Relaxed point defects in Mg4B6O13 (I-43m)

Each is one defect in a periodic cell, named by the atoms that it adds and removes. Nearby atoms may have rearranged, and its site needn't be the most stable one. Unless it was free, the lattice is the bulk crystal's, which may come from another functional.

O in place of one B atom (B23Mg16O53, charge +3), loosely relaxed in r2SCAN:
92
Lattice="-7.4797 -7.4797 0 -7.4797 0 -7.4797 0 -7.4797 -7.4797" pbc="T T T"
Mg -8.597 -8.665 -13.757
Mg -13.749 -14.133 -13.715
Mg -10.072 -12.364 -12.377
Mg -12.399 -10.026 -12.182
O -8.51 -8.545 -11.79
O -6.448 -6.495 -11.791
O -11.204 -11.219 -11.187
B -7.44 -9.357 -11.205
B -9.339 -7.484 -11.188
B -5.582 -7.511 -11.19
B -7.415 -5.716 -11.104
O -6.372 -8.586 -10.571
O -8.533 -6.414 -10.549
O -6.814 -4.798 -10.199
O -8.079 -10.15 -10.092
Mg -10.079 -10.003 -10.095
O -10.177 -8.072 -10.144
O -4.784 -6.876 -10.145
Mg -12.327 -12.388 -10.022
B -7.701 -11.347 -9.515
B -11.259 -7.453 -9.363
B -7.452 -3.748 -9.366
B -3.705 -7.481 -9.346
Mg -13.83 -8.677 -8.676
Mg -8.615 -13.845 -8.601
Mg -6.267 -8.457 -8.638
O -10.635 -6.369 -8.55
Mg -8.662 -6.291 -8.598
O -8.499 -4.36 -8.551
O -6.405 -3.133 -8.564
O -8.514 -11.84 -8.511
O -6.185 -10.516 -8.464
O -11.889 -8.481 -8.545
O -4.329 -8.525 -8.491
O -3.089 -6.421 -8.528
O -10.218 -10.154 -8.168
O -4.795 -4.811 -8.083
B -9.416 -11.159 -7.523
O -5.532 -11.189 -7.522
B -11.255 -9.314 -7.518
B -3.612 -9.308 -7.522
O -7.465 -7.419 -7.482
B -3.722 -5.596 -7.487
B -9.287 -3.724 -7.495
B -5.607 -3.733 -7.482
O -7.47 -0.077 -7.48
B -11.135 -5.598 -7.439
O -10.116 -4.78 -6.861
O -2.676 -4.74 -6.875
O -4.8 -2.659 -6.877
O -4.574 -10.13 -6.694
O -8.594 -10.442 -6.486
O -10.615 -8.468 -6.487
O -3.08 -8.547 -6.403
O -4.308 -6.396 -6.387
O -11.845 -6.326 -6.419
O -6.409 -4.349 -6.411
O -8.503 -3.11 -6.43
Mg -8.681 -8.463 -6.323
Mg -6.279 -6.282 -6.341
O -7.225 -12.328 -6.038
B -7.636 -10.999 -5.675
B -3.716 -7.475 -5.592
B -11.211 -7.45 -5.622
B -7.471 -3.748 -5.608
Mg -2.746 -4.965 -4.968
O -6.863 -10.186 -4.876
Mg -4.902 -2.557 -4.937
O -4.77 -8.095 -4.802
O -10.158 -6.855 -4.802
O -2.644 -6.88 -4.784
O -0.651 -4.901 -4.835
O -8.119 -4.801 -4.793
O -6.851 -2.709 -4.756
O -4.823 -0.589 -4.848
O -8.523 -8.531 -4.378
O -6.429 -6.427 -4.383
B -7.488 -9.335 -3.756
B -5.606 -7.476 -3.764
B -7.509 -5.652 -3.78
O -3.741 -3.732 -3.806
B -9.353 -7.489 -3.733
O -6.385 -8.582 -3.168
O -8.525 -6.451 -3.104
Mg -4.948 -4.887 -2.772
O -4.808 -6.827 -2.717
O -6.894 -4.792 -2.694
O -0.606 -2.723 -2.749
O -2.692 -0.646 -2.7
Mg -2.565 -2.606 -2.621
O -4.651 -4.727 -0.775
O -2.624 -2.669 -0.656

O in place of one B atom (B23Mg16O53, charge -1), loosely relaxed in r2SCAN:
92
Lattice="-7.4797 -7.4797 0 -7.4797 0 -7.4797 0 -7.4797 -7.4797" pbc="T T T"
O -14.93 -14.924 -14.934
Mg -8.586 -8.624 -13.775
Mg -13.818 -13.72 -13.7
Mg -12.534 -10.269 -12.6
Mg -10.087 -12.349 -12.383
O -8.491 -8.507 -11.822
O -6.573 -6.504 -11.767
O -11.232 -11.217 -11.233
B -7.466 -9.356 -11.192
B -9.344 -7.486 -11.168
B -5.667 -7.48 -11.179
B -7.563 -5.623 -11.124
O -6.389 -8.604 -10.512
O -8.569 -6.459 -10.484
O -8.144 -10.225 -10.205
O -10.153 -8.168 -10.163
O -4.791 -6.778 -10.239
Mg -12.436 -12.328 -10.103
O -6.909 -4.786 -10.088
Mg -10.113 -10.093 -10.047
B -7.538 -11.327 -9.493
B -3.736 -7.393 -9.425
B -11.172 -7.53 -9.346
B -7.539 -3.699 -9.302
O -6.343 -10.764 -8.794
Mg -8.627 -13.865 -8.687
O -8.501 -11.909 -8.578
Mg -13.761 -8.602 -8.596
O -4.287 -8.42 -8.631
O -3.098 -6.355 -8.589
Mg -8.548 -6.328 -8.563
O -11.804 -8.59 -8.533
O -10.502 -6.507 -8.506
O -8.58 -4.346 -8.484
O -6.453 -3.078 -8.501
Mg -6.135 -8.842 -8.34
O -10.077 -10.171 -8.067
O -4.777 -4.765 -8.128
O -5.851 -11.777 -7.91
B -9.249 -11.258 -7.473
B -11.175 -9.38 -7.464
B -3.77 -9.184 -7.454
B -11.179 -5.657 -7.537
B -3.712 -5.585 -7.501
B -9.417 -3.696 -7.461
B -5.609 -3.738 -7.488
O -7.432 -7.54 -7.435
O -4.929 -9.686 -6.907
O -2.639 -4.792 -6.865
O -10.252 -4.762 -6.849
O -4.762 -2.715 -6.85
O -11.9 -6.454 -6.552
O -8.352 -10.684 -6.469
O -3.008 -8.37 -6.466
O -6.437 -4.379 -6.455
O -10.593 -8.552 -6.399
O -4.339 -6.379 -6.404
O -8.567 -3.104 -6.398
Mg -8.603 -8.741 -6.319
Mg -6.285 -6.351 -6.338
O -6.197 -11.886 -5.714
B -11.267 -7.462 -5.651
B -3.71 -7.471 -5.571
B -7.495 -3.757 -5.635
B -7.394 -11.264 -5.379
O -8.118 -4.855 -4.883
Mg -2.621 -4.885 -4.928
Mg -4.917 -2.514 -4.915
O -4.757 -8.164 -4.764
O -10.237 -6.811 -4.843
O -6.857 -2.715 -4.789
O -4.869 -0.58 -4.835
O -6.942 -10.068 -4.655
O -2.705 -6.822 -4.702
O -0.745 -4.744 -4.612
O -8.586 -8.497 -4.385
O -6.378 -6.446 -4.394
B -9.405 -7.457 -3.806
B -7.507 -5.671 -3.829
O -3.782 -3.709 -3.816
B -7.555 -9.28 -3.659
B -5.581 -7.544 -3.736
O -8.572 -6.422 -3.186
O -6.507 -8.444 -3.043
Mg -4.961 -4.999 -2.911
O -6.896 -4.858 -2.81
O -2.71 -0.581 -2.756
O -4.751 -6.91 -2.678
O -0.71 -2.624 -2.6
Mg -2.692 -2.544 -2.528
O -4.583 -4.862 -1.009
O -2.731 -2.642 -0.581

O in place of one B atom (B23Mg16O53, charge -3), loosely relaxed in r2SCAN:
92
Lattice="-7.4797 -7.4797 0 -7.4797 0 -7.4797 0 -7.4797 -7.4797" pbc="T T T"
Mg -13.625 -13.505 -14.074
Mg -8.531 -8.628 -13.844
Mg -12.594 -10.303 -12.54
Mg -10.111 -12.446 -12.417
O -8.549 -8.544 -11.916
O -6.458 -6.44 -11.904
O -11.271 -11.281 -11.254
B -7.53 -9.379 -11.278
B -5.657 -7.494 -11.269
B -9.34 -7.512 -11.225
B -7.516 -5.655 -11.212
O -6.496 -8.531 -10.636
O -8.493 -6.527 -10.558
O -8.214 -10.257 -10.33
O -10.168 -8.166 -10.21
O -4.797 -6.829 -10.235
Mg -12.441 -12.387 -10.096
Mg -10.137 -10.102 -10.089
O -6.903 -4.799 -10.119
B -7.396 -11.225 -9.522
B -11.186 -7.506 -9.37
B -3.731 -7.433 -9.417
B -7.52 -3.72 -9.299
O -6.248 -10.632 -9.064
Mg -8.571 -13.767 -8.692
Mg -6.306 -8.78 -8.653
Mg -8.64 -6.29 -8.656
Mg -13.745 -8.623 -8.601
O -4.322 -8.443 -8.605
O -3.073 -6.382 -8.603
O -8.386 -11.843 -8.515
O -11.801 -8.614 -8.534
O -10.515 -6.571 -8.488
O -8.605 -4.356 -8.539
O -6.432 -3.123 -8.483
O -10.101 -10.222 -8.115
O -4.758 -4.803 -8.134
O -7.616 -7.418 -7.558
B -9.226 -11.245 -7.472
B -11.152 -9.42 -7.461
B -3.702 -9.181 -7.522
B -11.278 -5.775 -7.495
B -3.682 -5.61 -7.505
B -9.439 -3.758 -7.476
B -5.598 -3.796 -7.47
O -4.788 -9.859 -6.869
O -10.25 -4.803 -6.87
O -2.611 -4.826 -6.882
O -5.96 -8.925 -6.765
O -4.749 -2.769 -6.826
O -2.977 -8.38 -6.528
O -6.435 -4.466 -6.467
O -8.56 -3.136 -6.463
O -8.486 -10.64 -6.372
O -10.528 -8.657 -6.376
O -11.783 -6.596 -6.366
Mg -6.251 -6.57 -6.42
O -4.306 -6.393 -6.406
Mg -8.495 -8.7 -6.324
O -6.306 -11.767 -5.949
B -7.505 -3.82 -5.669
B -11.187 -7.597 -5.574
B -3.672 -7.482 -5.583
B -7.456 -11.254 -5.42
O -8.14 -4.884 -4.894
Mg -2.666 -4.896 -4.908
O -6.882 -2.73 -4.865
Mg -4.94 -2.638 -4.861
O -10.155 -6.911 -4.789
O -2.66 -6.827 -4.756
O -4.656 -8.18 -4.724
O -4.767 -0.72 -4.74
O -0.754 -4.783 -4.638
O -6.938 -10.189 -4.531
O -6.429 -6.55 -4.472
O -8.536 -8.555 -4.339
B -7.476 -5.709 -3.851
B -9.348 -7.509 -3.755
B -5.541 -7.503 -3.74
O -3.767 -3.737 -3.701
B -7.499 -9.303 -3.618
O -8.538 -6.468 -3.158
O -6.426 -8.475 -3.037
O -6.896 -4.903 -2.846
O -4.742 -6.832 -2.7
O -2.687 -0.63 -2.711
Mg -2.624 -2.576 -2.564
O -0.662 -2.583 -2.516
Mg -5.056 -4.665 -2.312
O -4.932 -5.24 -0.551
O -2.77 -2.692 -0.619
O -7.433 -7.442 -0.04

O in place of one B atom (B23Mg16O53, charge -5), loosely relaxed in r2SCAN:
92
Lattice="-7.4797 -7.4797 0 -7.4797 0 -7.4797 0 -7.4797 -7.4797" pbc="T T T"
Mg -13.591 -13.498 -14.097
Mg -8.489 -8.705 -13.883
Mg -10.132 -12.393 -12.562
O -8.529 -8.546 -11.924
O -6.42 -6.416 -11.883
B -7.516 -9.388 -11.26
B -9.344 -7.527 -11.213
B -5.649 -7.503 -11.24
B -7.492 -5.66 -11.177
O -11.012 -11.533 -11.063
O -6.49 -8.541 -10.629
O -8.45 -6.57 -10.509
O -8.169 -10.233 -10.275
O -10.183 -8.222 -10.223
Mg -12.343 -12.464 -10.108
Mg -10.102 -10.179 -10.097
O -4.853 -6.94 -10.112
O -6.817 -4.799 -10.148
B -7.383 -11.229 -9.469
B -11.217 -7.54 -9.407
B -3.717 -7.541 -9.335
B -7.437 -3.729 -9.337
O -6.172 -10.703 -9.076
Mg -8.584 -13.707 -8.653
Mg -6.087 -8.896 -8.711
Mg -13.788 -8.639 -8.694
O -10.56 -6.585 -8.572
O -3.092 -6.432 -8.588
Mg -8.714 -6.236 -8.609
O -8.521 -4.345 -8.623
O -11.853 -8.596 -8.53
O -4.218 -8.596 -8.491
O -6.411 -3.125 -8.457
O -8.4 -11.766 -8.445
O -10.142 -10.186 -8.11
O -4.764 -4.805 -8.139
B -11.234 -5.74 -7.555
B -11.186 -9.384 -7.455
B -3.723 -5.636 -7.51
B -9.296 -3.754 -7.53
B -9.308 -11.202 -7.434
B -3.457 -9.322 -7.365
B -5.585 -3.809 -7.439
O -8.177 -6.758 -6.966
O -10.168 -4.804 -7.046
O -6.607 -8.614 -6.944
O -2.645 -4.853 -6.902
O -4.74 -2.763 -6.807
O -4.071 -10.244 -6.619
O -2.859 -8.242 -6.512
O -10.573 -8.603 -6.384
Mg -8.502 -8.551 -6.357
Mg -6.374 -6.652 -6.387
O -4.343 -6.381 -6.416
O -6.359 -4.468 -6.389
O -8.463 -3.215 -6.43
O -11.723 -6.485 -6.332
O -6.628 -11.759 -6.243
O -8.733 -10.614 -6.23
Mg -5.694 -9.953 -5.954
B -11.168 -7.538 -5.562
B -3.673 -7.456 -5.603
B -7.453 -3.871 -5.61
B -7.626 -11.28 -5.443
O -4.734 -8.144 -4.86
Mg -2.688 -4.877 -4.935
Mg -4.907 -2.608 -4.859
O -8.139 -4.853 -4.789
O -6.841 -2.743 -4.809
O -10.171 -6.892 -4.732
O -2.701 -6.795 -4.683
O -4.782 -0.681 -4.749
O -6.961 -10.254 -4.605
O -0.796 -4.816 -4.579
O -6.437 -6.504 -4.428
O -8.563 -8.591 -4.341
B -5.552 -7.512 -3.812
B -7.513 -5.728 -3.796
B -7.48 -9.335 -3.686
B -9.362 -7.533 -3.736
O -3.759 -3.738 -3.683
O -6.403 -8.511 -3.129
O -8.529 -6.545 -3.103
O -4.753 -6.87 -2.751
O -6.955 -4.971 -2.724
O -2.72 -0.684 -2.714
Mg -2.533 -2.599 -2.562
O -0.573 -2.603 -2.567
Mg -5.065 -4.755 -2.365
O -4.929 -5.26 -0.581
O -2.356 -2.516 -0.635
O -7.396 -7.444 -0.057

O in place of one B atom (B23Mg16O53, charge +2, atomic moments summing to 0.9 μB), loosely relaxed in r2SCAN:
92
Lattice="-7.4797 -7.4797 0 -7.4797 0 -7.4797 0 -7.4797 -7.4797" pbc="T T T"
Mg -8.581 -8.665 -13.762
Mg -13.771 -14.061 -13.709
Mg -10.072 -12.371 -12.384
Mg -12.374 -10.021 -12.226
O -8.482 -8.533 -11.797
O -6.448 -6.479 -11.772
O -11.209 -11.223 -11.198
B -7.419 -9.353 -11.192
B -9.327 -7.499 -11.167
B -5.572 -7.495 -11.177
B -7.435 -5.721 -11.081
O -6.343 -8.574 -10.547
O -8.513 -6.459 -10.499
O -4.739 -6.831 -10.192
O -6.838 -4.8 -10.154
O -8.042 -10.154 -10.111
Mg -10.014 -10.061 -10.105
O -10.163 -8.128 -10.149
Mg -12.348 -12.37 -10.025
B -7.512 -11.291 -9.411
B -11.222 -7.49 -9.359
B -3.704 -7.449 -9.354
B -7.48 -3.734 -9.346
Mg -13.816 -8.657 -8.671
Mg -8.607 -13.81 -8.622
O -6.315 -10.667 -8.627
Mg -6.26 -8.635 -8.559
Mg -8.617 -6.279 -8.576
O -8.5 -11.832 -8.523
O -11.881 -8.506 -8.544
O -4.328 -8.466 -8.516
O -10.575 -6.433 -8.527
O -3.078 -6.387 -8.534
O -8.55 -4.334 -8.54
O -6.43 -3.117 -8.544
O -10.206 -10.154 -8.177
O -4.792 -4.796 -8.088
O -5.721 -11.544 -7.672
B -9.378 -11.156 -7.555
B -11.252 -9.336 -7.521
B -3.671 -9.247 -7.467
O -7.444 -7.441 -7.469
B -11.157 -5.629 -7.485
B -3.701 -5.565 -7.486
B -9.353 -3.708 -7.476
B -5.618 -3.734 -7.479
O -7.463 -0.05 -7.482
O -10.187 -4.768 -6.862
O -2.647 -4.708 -6.876
O -4.802 -2.675 -6.873
O -4.725 -9.888 -6.685
O -8.529 -10.393 -6.531
O -10.627 -8.5 -6.474
O -3.017 -8.418 -6.451
O -11.865 -6.355 -6.453
O -4.275 -6.328 -6.352
O -6.432 -4.363 -6.427
O -8.539 -3.117 -6.408
Mg -8.701 -8.426 -6.311
Mg -6.243 -6.3 -6.338
O -7.294 -12.307 -5.947
B -7.584 -10.936 -5.726
B -11.226 -7.46 -5.635
B -3.671 -7.441 -5.587
B -7.48 -3.752 -5.604
Mg -2.744 -4.946 -4.975
Mg -4.892 -2.545 -4.934
O -4.83 -0.586 -4.851
O -6.858 -10.196 -4.842
O -4.748 -8.082 -4.815
O -10.153 -6.862 -4.835
O -8.119 -4.808 -4.795
O -6.836 -2.705 -4.77
O -2.64 -6.851 -4.729
O -0.702 -4.943 -4.748
O -8.514 -8.531 -4.381
O -6.41 -6.429 -4.384
B -5.583 -7.484 -3.766
B -7.504 -5.647 -3.767
O -3.74 -3.72 -3.8
B -7.487 -9.327 -3.742
B -9.353 -7.492 -3.743
O -6.381 -8.576 -3.161
O -8.533 -6.455 -3.119
Mg -4.953 -4.934 -2.833
O -4.77 -6.859 -2.717
O -6.884 -4.837 -2.706
O -0.619 -2.698 -2.726
O -2.683 -0.638 -2.704
Mg -2.592 -2.6 -2.569
O -4.695 -4.817 -0.879
O -2.696 -2.658 -0.609

O in place of one B atom (B23Mg16O53, charge -2, atomic moments summing to 0.9 μB), loosely relaxed in r2SCAN:
92
Lattice="-7.4797 -7.4797 0 -7.4797 0 -7.4797 0 -7.4797 -7.4797" pbc="T T T"
Mg -13.642 -13.523 -14.061
Mg -8.52 -8.616 -13.832
Mg -12.591 -10.334 -12.502
Mg -10.111 -12.424 -12.425
O -8.562 -8.536 -11.905
O -6.474 -6.443 -11.907
B -7.545 -9.371 -11.262
B -5.676 -7.488 -11.26
O -11.267 -11.279 -11.243
B -9.356 -7.505 -11.228
B -7.523 -5.644 -11.221
O -6.513 -8.524 -10.625
O -8.515 -6.506 -10.563
O -8.228 -10.252 -10.314
O -10.177 -8.154 -10.203
O -4.833 -6.848 -10.194
Mg -12.423 -12.399 -10.084
Mg -10.147 -10.09 -10.081
O -6.88 -4.803 -10.146
B -7.428 -11.219 -9.503
B -11.196 -7.49 -9.374
B -3.749 -7.443 -9.395
B -7.49 -3.741 -9.311
O -6.269 -10.616 -9.04
Mg -8.583 -13.765 -8.674
Mg -6.287 -8.751 -8.66
Mg -13.757 -8.627 -8.612
O -4.32 -8.476 -8.561
Mg -8.603 -6.356 -8.637
O -3.09 -6.387 -8.59
O -8.403 -11.836 -8.504
O -11.812 -8.58 -8.537
O -10.513 -6.543 -8.496
O -8.528 -4.404 -8.51
O -6.407 -3.121 -8.508
O -10.114 -10.201 -8.108
O -4.764 -4.795 -8.121
B -3.594 -9.227 -7.569
B -9.248 -11.23 -7.467
B -11.169 -9.391 -7.467
O -7.49 -7.494 -7.501
B -11.246 -5.731 -7.49
B -3.698 -5.61 -7.502
B -9.371 -3.759 -7.497
B -5.586 -3.76 -7.477
O -4.585 -10.095 -6.899
O -10.228 -4.775 -6.885
O -2.632 -4.818 -6.871
O -5.819 -9.453 -6.828
O -4.754 -2.733 -6.833
O -2.986 -8.422 -6.519
O -8.539 -3.122 -6.459
O -8.485 -10.614 -6.384
O -10.552 -8.616 -6.385
O -11.781 -6.544 -6.368
Mg -6.298 -6.371 -6.383
O -4.342 -6.427 -6.434
O -6.417 -4.402 -6.447
Mg -8.577 -8.675 -6.286
O -6.322 -11.778 -5.946
B -11.205 -7.561 -5.572
B -3.705 -7.497 -5.606
B -7.501 -3.782 -5.65
B -7.48 -11.239 -5.427
O -8.137 -4.872 -4.898
Mg -2.678 -4.91 -4.896
Mg -4.942 -2.616 -4.871
O -4.735 -8.196 -4.794
O -10.164 -6.891 -4.784
O -2.699 -6.845 -4.767
O -6.884 -2.711 -4.839
O -4.782 -0.692 -4.744
O -6.957 -10.153 -4.571
O -0.769 -4.764 -4.644
O -6.454 -6.535 -4.459
O -8.575 -8.558 -4.313
B -5.573 -7.499 -3.751
B -7.498 -5.691 -3.834
B -9.372 -7.493 -3.736
O -3.783 -3.737 -3.716
B -7.513 -9.305 -3.616
O -8.557 -6.453 -3.145
O -6.442 -8.47 -3.047
O -6.914 -4.886 -2.827
O -4.75 -6.825 -2.724
O -2.716 -0.622 -2.701
Mg -2.596 -2.569 -2.64
O -0.65 -2.619 -2.531
Mg -5.057 -4.671 -2.347
O -2.644 -2.669 -0.684
O -4.912 -5.174 -0.555
O -7.424 -7.437 -0.039

O in place of one B atom (B23Mg16O53, charge -4, atomic moments summing to 0.9 μB), relaxed in r2SCAN:
92
Lattice="-7.4797 -7.4797 0 -7.4797 0 -7.4797 0 -7.4797 -7.4797" pbc="T T T"
Mg -13.584 -13.46 -14.121
Mg -8.475 -8.678 -13.873
Mg -10.167 -12.362 -12.542
O -8.532 -8.557 -11.927
O -6.409 -6.413 -11.895
B -7.524 -9.398 -11.266
B -9.341 -7.542 -11.222
B -5.652 -7.5 -11.248
B -7.479 -5.66 -11.195
O -11.024 -11.525 -11.047
O -6.495 -8.546 -10.653
O -8.444 -6.574 -10.53
O -8.175 -10.227 -10.268
O -10.176 -8.228 -10.224
O -6.81 -4.802 -10.161
Mg -12.343 -12.468 -10.1
Mg -10.109 -10.181 -10.087
O -4.879 -6.951 -10.087
B -7.398 -11.218 -9.455
B -11.211 -7.558 -9.406
B -3.728 -7.542 -9.321
B -7.417 -3.735 -9.34
O -6.202 -10.687 -9.017
Mg -6.082 -8.865 -8.775
Mg -13.783 -8.631 -8.678
Mg -8.716 -6.241 -8.663
Mg -8.599 -13.711 -8.639
O -3.1 -6.437 -8.579
O -8.463 -4.372 -8.587
O -8.41 -11.774 -8.451
O -11.851 -8.61 -8.536
O -4.226 -8.606 -8.475
O -10.539 -6.628 -8.545
O -6.39 -3.122 -8.473
O -10.141 -10.186 -8.103
O -4.769 -4.818 -8.13
B -11.195 -9.391 -7.459
B -11.212 -5.762 -7.547
B -3.714 -5.636 -7.509
B -9.27 -3.768 -7.526
B -5.58 -3.803 -7.45
B -9.314 -11.213 -7.441
B -3.461 -9.359 -7.371
O -6.696 -8.481 -7.009
O -8.076 -6.889 -7.022
O -10.088 -4.876 -7.028
O -2.645 -4.853 -6.899
O -4.743 -2.768 -6.805
O -4.102 -10.271 -6.628
O -2.861 -8.281 -6.514
O -10.583 -8.6 -6.385
O -4.323 -6.388 -6.412
O -6.377 -4.469 -6.408
O -8.464 -3.191 -6.433
O -6.604 -11.716 -6.251
Mg -8.589 -8.645 -6.276
O -11.733 -6.487 -6.333
Mg -6.289 -6.53 -6.327
O -8.731 -10.623 -6.239
Mg -5.698 -9.88 -5.939
B -11.179 -7.533 -5.558
B -3.663 -7.476 -5.61
B -7.464 -3.858 -5.611
B -7.616 -11.275 -5.451
O -4.767 -8.147 -4.884
Mg -2.685 -4.893 -4.929
Mg -4.909 -2.604 -4.859
O -10.156 -6.883 -4.75
O -8.148 -4.873 -4.821
O -6.844 -2.761 -4.805
O -2.702 -6.817 -4.691
O -4.768 -0.677 -4.738
O -6.982 -10.213 -4.626
O -0.781 -4.816 -4.597
O -6.448 -6.504 -4.408
O -8.576 -8.578 -4.31
B -5.56 -7.514 -3.794
B -7.523 -5.712 -3.786
B -7.488 -9.33 -3.664
B -9.372 -7.51 -3.718
O -3.761 -3.735 -3.689
O -6.41 -8.51 -3.113
O -8.54 -6.52 -3.09
O -4.743 -6.877 -2.75
O -6.949 -4.934 -2.743
O -2.735 -0.669 -2.708
Mg -2.541 -2.588 -2.581
O -0.58 -2.623 -2.565
Mg -5.066 -4.721 -2.359
O -2.388 -2.58 -0.652
O -4.873 -5.233 -0.588
O -7.395 -7.428 -0.059

Mg in place of one O atom (B24Mg17O51, charge +2), loosely relaxed in r2SCAN:
92
Lattice="-7.4797 -7.4797 0 -7.4797 0 -7.4797 0 -7.4797 -7.4797" pbc="T T T"
Mg -8.661 -8.661 -13.797
Mg -13.833 -13.831 -13.229
Mg -10.038 -12.328 -12.315
Mg -12.332 -10.041 -12.317
O -8.534 -8.534 -11.846
B -7.482 -9.353 -11.187
B -9.353 -7.483 -11.187
O -11.211 -11.208 -11.137
B -5.835 -7.308 -11.098
B -7.312 -5.835 -11.097
O -6.495 -8.492 -10.534
O -8.494 -6.494 -10.532
O -8.114 -10.208 -10.15
O -10.208 -8.114 -10.15
O -4.882 -6.824 -10.112
O -6.827 -4.882 -10.112
Mg -12.353 -12.352 -9.966
Mg -10.062 -10.064 -9.962
B -7.493 -11.188 -9.278
B -11.188 -7.492 -9.278
B -3.815 -7.495 -9.342
B -7.497 -3.815 -9.342
Mg -8.811 -13.791 -8.611
Mg -13.791 -8.82 -8.614
Mg -6.334 -8.594 -8.588
Mg -8.593 -6.337 -8.586
O -8.534 -11.846 -8.473
O -6.445 -10.542 -8.481
O -4.384 -8.56 -8.513
O -11.848 -8.533 -8.472
O -3.201 -6.458 -8.507
O -10.541 -6.446 -8.48
O -8.561 -4.385 -8.512
O -6.459 -3.206 -8.507
O -10.142 -10.14 -7.966
O -4.791 -4.792 -8.034
B -5.548 -11.148 -7.491
B -11.147 -5.548 -7.491
B -9.361 -11.272 -7.398
B -11.273 -9.361 -7.397
B -3.717 -9.314 -7.439
O -7.525 -7.528 -7.405
B -3.793 -5.646 -7.418
B -5.644 -3.793 -7.419
B -9.316 -3.718 -7.438
O -4.747 -10.166 -6.807
O -2.681 -4.873 -6.833
O -10.167 -4.747 -6.805
O -4.875 -2.68 -6.832
O -6.347 -11.928 -6.52
O -11.926 -6.348 -6.519
O -3.121 -8.486 -6.373
O -4.418 -6.446 -6.37
O -6.445 -4.417 -6.37
O -8.484 -3.121 -6.375
O -8.548 -10.734 -6.282
Mg -8.734 -8.734 -6.318
O -10.735 -8.549 -6.28
Mg -6.371 -6.371 -6.253
B -7.378 -11.333 -5.601
B -11.332 -7.378 -5.6
B -3.749 -7.439 -5.537
B -7.438 -3.749 -5.537
O -0.362 -5.081 -4.867
Mg -2.369 -4.844 -4.897
Mg -4.839 -2.366 -4.898
O -5.083 -0.359 -4.864
O -6.814 -10.259 -4.772
O -10.258 -6.81 -4.773
O -4.771 -8.089 -4.678
O -2.698 -6.797 -4.721
O -8.087 -4.771 -4.677
O -6.795 -2.698 -4.721
O -8.552 -8.55 -4.367
O -6.423 -6.422 -4.285
O -3.643 -3.644 -3.839
B -7.495 -9.404 -3.745
B -9.405 -7.493 -3.744
B -5.642 -7.504 -3.677
B -7.504 -5.642 -3.674
O -6.456 -8.564 -3.08
O -8.567 -6.455 -3.078
Mg -4.816 -4.814 -2.873
O -0.635 -2.767 -2.714
O -2.77 -0.634 -2.717
O -4.882 -6.826 -2.519
O -6.826 -4.886 -2.513
Mg -2.572 -2.571 -2.534
Mg -6.058 -6.069 -0.949
O -4.691 -4.692 -0.764
O -2.612 -2.612 -0.566
O -7.324 -7.332 -0.058

Mg in place of one O atom (B24Mg17O51, charge +4), loosely relaxed in r2SCAN:
92
Lattice="-7.4797 -7.4797 0 -7.4797 0 -7.4797 0 -7.4797 -7.4797" pbc="T T T"
Mg -8.664 -8.664 -13.793
Mg -13.868 -13.869 -13.389
Mg -10.03 -12.325 -12.312
Mg -12.323 -10.03 -12.312
O -8.456 -8.453 -11.838
B -7.481 -9.376 -11.193
B -9.377 -7.477 -11.193
O -11.217 -11.218 -11.146
B -5.475 -7.731 -10.984
B -7.731 -5.476 -10.982
O -6.452 -8.517 -10.47
O -8.522 -6.449 -10.467
O -8.118 -10.192 -10.168
O -10.196 -8.115 -10.172
O -4.827 -6.864 -10.154
O -6.864 -4.828 -10.15
Mg -12.348 -12.349 -9.999
Mg -10.075 -10.072 -9.964
B -7.492 -11.184 -9.296
B -11.185 -7.492 -9.294
B -3.739 -7.512 -9.288
B -7.513 -3.739 -9.286
Mg -8.8 -13.774 -8.629
Mg -13.772 -8.797 -8.629
O -8.533 -11.832 -8.484
O -6.455 -10.55 -8.48
Mg -6.336 -8.618 -8.464
O -11.829 -8.537 -8.485
O -4.374 -8.55 -8.501
O -10.551 -6.454 -8.48
O -3.185 -6.455 -8.505
Mg -8.618 -6.338 -8.46
O -8.55 -4.376 -8.498
O -6.457 -3.183 -8.503
O -4.842 -4.84 -8.074
O -10.086 -10.089 -7.962
B -5.553 -11.158 -7.495
B -11.16 -5.554 -7.494
B -9.362 -11.261 -7.423
B -11.259 -9.362 -7.423
B -3.719 -9.325 -7.42
O -7.527 -7.531 -7.352
B -3.81 -5.646 -7.441
B -5.646 -3.808 -7.44
B -9.326 -3.719 -7.42
O -2.72 -4.837 -6.885
O -4.834 -2.72 -6.882
O -4.769 -10.163 -6.807
O -10.164 -4.769 -6.807
O -6.365 -11.924 -6.505
O -11.925 -6.366 -6.501
O -3.119 -8.488 -6.363
O -4.406 -6.432 -6.371
O -6.433 -4.404 -6.37
O -8.491 -3.12 -6.361
Mg -8.751 -8.754 -6.315
O -8.57 -10.772 -6.243
O -10.766 -8.569 -6.247
Mg -6.362 -6.36 -6.231
B -7.361 -11.286 -5.627
B -11.284 -7.364 -5.627
B -3.751 -7.435 -5.542
B -7.438 -3.751 -5.541
Mg -2.468 -4.812 -4.992
Mg -4.815 -2.474 -4.989
O -6.819 -10.277 -4.756
O -10.275 -6.821 -4.756
O -0.344 -5.159 -4.847
O -5.154 -0.35 -4.848
O -4.766 -8.082 -4.686
O -2.684 -6.778 -4.723
O -8.082 -4.768 -4.688
O -6.782 -2.682 -4.724
O -8.55 -8.551 -4.371
O -6.407 -6.407 -4.28
O -3.639 -3.641 -3.855
B -7.499 -9.385 -3.738
B -9.383 -7.499 -3.738
B -5.636 -7.501 -3.689
B -7.499 -5.635 -3.688
O -6.453 -8.561 -3.09
O -8.558 -6.453 -3.089
Mg -4.817 -4.822 -2.906
O -0.644 -2.741 -2.693
O -2.74 -0.643 -2.693
O -4.873 -6.83 -2.529
O -6.826 -4.869 -2.533
Mg -2.584 -2.583 -2.515
Mg -6.077 -6.068 -1.06
O -4.709 -4.71 -0.75
O -2.625 -2.625 -0.547
O -7.303 -7.302 -0.077
